Relaxed point defects in Sc4AsTe3 (Cmmm)

Each is one defect in a periodic cell, named by the atoms that it adds and removes. Nearby atoms may have rearranged, and its site needn't be the most stable one. Unless it was free, the lattice is the bulk crystal's, which may come from another functional.

One Sc vacancy (As6Sc23Te18), relaxed in r2SCAN:
47
Lattice="-4.1346 5.8061 8.1034 -4.1346 -5.8061 8.1034 16.5385 0 -8.1034" pbc="T T T"
Sc 14.242 0.013 -4.067
Sc 10.606 -0.002 -4.041
Sc 12.455 2.673 -2.079
Sc 12.394 -2.688 -2.003
Te 8.269 0.01 -2.026
As 12.417 -0.006 -2.019
Te 6.201 -2.904 0.01
Te 10.374 -2.91 0.034
Sc 2.296 0.013 0.015
Sc 5.932 -0.002 -0.011
Sc 10.594 -0.017 0.016
Te 6.196 2.902 0.01
Te 10.351 2.899 -0.029
As 8.275 -5.804 2.023
Sc 8.309 -3.124 2.023
Sc 4.115 -2.67 2.038
Te 0 -0.064 2.026
As 4.129 0.002 2.028
Te 8.267 0.009 2.017
Sc 4.095 2.682 2.029
Sc 8.289 3.136 2.014
Te 6.208 -2.904 4.042
Sc 2.294 0.016 4.038
Te 2.03 2.896 4.017
Te 6.203 2.902 4.042
Te 2.053 -2.907 4.081
Sc 5.942 0 4.053
Te 10.325 2.894 4.065
Sc -0.052 -3.133 6.13
Sc 4.135 -2.661 6.078
Te 0 -0.014 6.094
As 4.135 0.012 6.078
Te 8.27 -0.014 6.061
Sc 4.135 2.69 6.078
Sc 0.01 3.118 6.055
Sc -2.319 -0.018 8.118
Sc 2.327 0 8.102
Sc 5.976 0.016 8.117
Te -2.056 2.894 8.091
Te -2.14 -2.916 8.169
Te 0.002 0.009 10.138
As -4.135 0.053 10.129
Sc -4.135 2.792 10.129
Te -6.13 -2.916 12.089
Sc -5.95 -0.018 12.14
Sc -2.324 -0.017 12.139
As -4.148 -0.006 14.175

One Te vacancy (As6Sc24Te17), relaxed in r2SCAN:
47
Lattice="-4.1346 5.8061 8.1034 -4.1346 -5.8061 8.1034 16.5385 0 -8.1034" pbc="T T T"
As 12.41 -0.004 -6.073
Sc 10.583 -0.002 -4.052
Sc 14.224 0.004 -4.025
Sc 12.47 -2.743 -1.991
Te 8.265 -0.005 -2.003
As 12.409 -0.003 -2.041
Sc 12.432 2.678 -2.041
Te 6.213 -2.865 -0.008
Sc 5.885 0.049 0.011
Sc 10.651 -0.05 -0.01
Sc 2.227 0.074 0.019
Te 10.324 2.865 0.009
Te 10.411 -2.944 0.055
Sc 8.274 -3.126 2.032
Sc 4.104 -2.678 2.042
Te -0.005 0.021 2.014
As 4.127 0.003 2.042
Te 8.272 0.005 2.004
Sc 4.067 2.742 1.992
Sc 8.249 3.122 2.044
Sc 2.312 -0.005 4.026
Te 1.987 2.898 4.015
Te -1.988 -2.899 4.09
Te 2.02 -2.894 4.098
Te 6.201 -2.903 4.052
Sc 5.954 0.002 4.053
Te 6.201 2.903 4.052
Te 8.24 -0.048 6.047
As -0.053 -5.706 6.09
Sc 4.128 -2.681 6.072
Te 0.003 -0.022 6.091
As 4.127 0.004 6.074
Sc 4.153 2.683 6.06
Sc -0.041 3.13 6.109
Sc -0.875 -2.964 6.932
Te 1.991 -2.863 8.049
Sc -2.229 -0.074 8.085
Sc 2.32 0.022 8.108
Sc 5.947 -0.023 8.1
Te -2.068 2.903 8.104
Sc -3.262 -2.842 9.275
As -4.083 -0.101 10.117
Sc -4.096 2.676 10.099
Te 0.027 0.048 10.16
Te -6.157 -2.912 12.11
Sc -5.966 0.001 12.154
Sc -2.305 -0.002 12.157
